Relaxed crystal structures

Lu2CuO4 (I4/mmm), relaxed in HSE06:
{"group": "I4/mmm", "cell": {"a": 3.811, "c": 11.395}, "sites": [["Lu", "4e", 0, 0, 0.348], ["Cu", "2a", 0, 0, 0], ["O", "4c", 0, 0.5, 0], ["O", "4d", 0, 0.5, 0.25]]}

Rb2UO4 (I4/mmm), relaxed in HSE06:
{"group": "I4/mmm", "cell": {"a": 4.368, "c": 13.938}, "sites": [["Rb", "4e", 0, 0, 0.3484], ["U", "2a", 0, 0, 0], ["O", "4c", 0, 0.5, 0], ["O", "4e", 0, 0, 0.136]]}

Ra2TiO4 (Pnma), relaxed in HSE06:
{"group": "Pnma", "cell": {"a": 7.867, "b": 6.133, "c": 10.966}, "sites": [["Ra", "4c", 0.6596, 0.25, 0.4309], ["Ra", "4c", 0.9947, 0.25, 0.7002], ["Ti", "4c", 0.2214, 0.25, 0.4222], ["O", "4c", -0.0067, 0.25, 0.4219], ["O", "4c", 0.3045, 0.25, 0.5772], ["O", "8d", 0.3057, 0.0049, 0.3534]]}

Ra2TiO4 (P21/c), relaxed in HSE06:
{"group": "P2_1/c", "cell": {"a": 6.263, "b": 7.875, "c": 12.2, "beta": 117.79}, "sites": [["Ra", "4e", 0.028, 0.002, 0.3004], ["Ra", "4e", 0.3109, 0.664, 0.5757], ["Ti", "4e", 0.3412, 0.2207, 0.5832], ["O", "4e", 0.1448, 0.181, 0.1374], ["O", "4e", 0.2563, 0.1852, 0.9318], ["O", "4e", 0.2835, 0.5026, 0.067], ["O", "4e", 0.3417, 0.738, 0.3143]]}

Ra2HfO4 (P21/c), relaxed in HSE06:
{"group": "P2_1/c", "cell": {"a": 6.526, "b": 8.021, "c": 12.521, "beta": 118.14}, "sites": [["Ra", "4e", 0.0186, 0.0058, 0.2897], ["Ra", "4e", 0.2983, 0.6663, 0.569], ["Hf", "4e", 0.3497, 0.2142, 0.5842], ["O", "4e", 0.1372, 0.3101, 0.6378], ["O", "4e", 0.2816, 0.3341, 0.4351], ["O", "4e", 0.273, 0.9831, 0.5438], ["O", "4e", 0.6765, 0.2412, 0.7066]]}

RaAc2O4 (Fd-3m), relaxed in HSE06:
{"group": "Fd-3m", "origin": 2, "cell": {"a": 10.851}, "sites": [["Ra", "8a", 0.125, 0.125, 0.125], ["Ac", "16d", 0.5, 0.5, 0.5], ["O", "32e", 0.2679, 0.2679, 0.2679]]}

Ra2ThO4 (Pbca), relaxed in HSE06:
{"group": "Pbca", "cell": {"a": 6.506, "b": 6.439, "c": 13.933}, "sites": [["Ra", "8c", 0.0117, 0.0259, 0.347], ["Th", "4a", 0, 0, 0], ["O", "8c", 0.2203, 0.2806, 0.0245], ["O", "8c", 0.9251, 0.9724, 0.1615]]}

Ra2ZrO4 (P21/c), relaxed in HSE06:
{"group": "P2_1/c", "cell": {"a": 6.542, "b": 8.023, "c": 12.531, "beta": 118.03}, "sites": [["Ra", "4e", 0.0175, 0.0056, 0.289], ["Ra", "4e", 0.2969, 0.6652, 0.5685], ["Zr", "4e", 0.3503, 0.2135, 0.584], ["O", "4e", 0.1363, 0.3109, 0.6371], ["O", "4e", 0.283, 0.3352, 0.4347], ["O", "4e", 0.2722, 0.9821, 0.5425], ["O", "4e", 0.6776, 0.2401, 0.7075]]}

RaAc2O4 (Cmcm), relaxed in HSE06:
{"group": "Cmcm", "cell": {"a": 3.754, "b": 12.451, "c": 12.22}, "sites": [["Ra", "4c", 0, 0.3872, 0.25], ["Ac", "8f", 0, 0.1323, 0.0729], ["O", "4c", 0, 0.0392, 0.25], ["O", "8f", 0, 0.2379, 0.6035], ["O", "4b", 0, 0.5, 0]]}

RaAc2O4 (Pnma), relaxed in HSE06:
{"group": "Pnma", "cell": {"a": 11.138, "b": 3.82, "c": 13.103}, "sites": [["Ra", "4c", 0.2482, 0.25, 0.1436], ["Ac", "4c", 0.0749, 0.25, 0.8851], ["Ac", "4c", 0.0817, 0.25, 0.3866], ["O", "4c", 0.0688, 0.25, 0.5782], ["O", "4c", 0.2861, 0.25, 0.8229], ["O", "4c", 0.3751, 0.25, 0.517], ["O", "4c", 0.4945, 0.25, 0.2857]]}
